Relaxed structures: LuNbN2

One point defect at a time was put into LuNbN2: Nb vacancy; Lu vacancy. The perfect cell has 32 atoms. Its lattice was held, and the atoms relaxed.

LuNbN2 (P63/mmc), relaxed in mBEEF (VASP):
{"group": "P6_3/mmc", "cell": {"a": 3.135, "c": 10.893}, "sites": [["Lu", "2a", 0, 0, 0], ["N", "4f", "1/3", "2/3", 0.1297], ["Nb", "2d", "1/3", "2/3", 0.75]]}

A neutral Nb vacancy in LuNbN2 (P63/mmc), 32-atom cell, relaxed in r2SCAN (VASP):
{"group": "P-6m2", "cell": {"a": 6.299, "c": 10.899}, "sites": [["Lu", "2g", 0, 0, 0.2611], ["Lu", "6n", 0.5012, 0.0023, 0.2437], ["N", "2h", "1/3", "2/3", 0.1172], ["N", "2i", "2/3", "1/3", 0.3772], ["N", "6n", 0.1699, 0.3398, 0.3794], ["N", "6n", 0.3103, 0.1551, 0.1234], ["Nb", "1d", "1/3", "2/3", 0.5], ["Nb", "3j", 0.1543, 0.3086, 0], ["Nb", "3k", 0.3369, 0.1685, 0.5]]}

A neutral Nb vacancy in LuNbN2 (P63/mmc), 32-atom cell, relaxed in PBEsol (VASP):
{"group": "P-6m2", "cell": {"a": 6.251, "c": 10.807}, "sites": [["Lu", "2h", "1/3", "2/3", 0.2605], ["Lu", "6n", 0.3309, 0.1655, 0.2439], ["N", "2g", 0, 0, 0.3783], ["N", "2i", "2/3", "1/3", 0.1164], ["N", "6n", 0.1776, 0.3553, 0.123], ["N", "6n", 0.5029, 0.0057, 0.3803], ["Nb", "1f", "2/3", "1/3", 0.5], ["Nb", "3j", 0.0218, 0.5109, 0], ["Nb", "3k", 0.1652, 0.3303, 0.5]]}

A neutral Nb vacancy in LuNbN2 (P63/mmc), 32-atom cell, relaxed in mBEEF (VASP):
{"group": "P-6m2", "cell": {"a": 6.27, "c": 10.893}, "sites": [["Lu", "2h", "1/3", "2/3", 0.2614], ["Lu", "6n", 0.3325, 0.1662, 0.2426], ["N", "2g", 0, 0, 0.3776], ["N", "2i", "2/3", "1/3", 0.116], ["N", "6n", 0.1787, 0.3573, 0.1225], ["N", "6n", 0.5032, 0.0064, 0.3801], ["Nb", "1f", "2/3", "1/3", 0.5], ["Nb", "3j", 0.0264, 0.5132, 0], ["Nb", "3k", 0.1647, 0.3294, 0.5]]}

A neutral Lu vacancy in LuNbN2 (P63/mmc), 32-atom cell, relaxed in r2SCAN (VASP):
{"group": "P-3m1", "cell": {"a": 6.299, "c": 10.899}, "sites": [["Lu", "1b", 0, 0, 0.5], ["Lu", "3e", 0, 0.5, 0], ["Lu", "3f", 0, 0.5, 0.5], ["N", "2d", "1/3", "2/3", 0.1284], ["N", "2d", "1/3", "2/3", 0.3691], ["N", "6i", 0.1663, 0.3326, 0.6283], ["N", "6i", 0.1715, 0.3429, 0.8637], ["Nb", "2d", "1/3", "2/3", 0.748], ["Nb", "6i", 0.1638, 0.3276, 0.2478]]}

A neutral Lu vacancy in LuNbN2 (P63/mmc), 32-atom cell, relaxed in PBEsol (VASP):
{"group": "P-3m1", "cell": {"a": 6.251, "c": 10.807}, "sites": [["Lu", "1b", 0, 0, 0.5], ["Lu", "3e", 0, 0.5, 0], ["Lu", "3f", 0, 0.5, 0.5], ["N", "2d", "1/3", "2/3", 0.1294], ["N", "2d", "1/3", "2/3", 0.368], ["N", "6i", 0.1662, 0.3324, 0.6293], ["N", "6i", 0.1706, 0.3412, 0.8638], ["Nb", "2d", "1/3", "2/3", 0.7478], ["Nb", "6i", 0.1644, 0.3288, 0.248]]}

A neutral Lu vacancy in LuNbN2 (P63/mmc), 32-atom cell, relaxed in mBEEF (VASP):
{"group": "P-3m1", "cell": {"a": 6.27, "c": 10.893}, "sites": [["Lu", "1b", 0, 0, 0.5], ["Lu", "3e", 0, 0.5, 0], ["Lu", "3f", 0, 0.5, 0.5], ["N", "2d", "1/3", "2/3", 0.1292], ["N", "2d", "1/3", "2/3", 0.368], ["N", "6i", 0.1663, 0.3326, 0.6294], ["N", "6i", 0.1711, 0.3422, 0.8632], ["Nb", "2d", "1/3", "2/3", 0.7483], ["Nb", "6i", 0.1638, 0.3277, 0.2478]]}
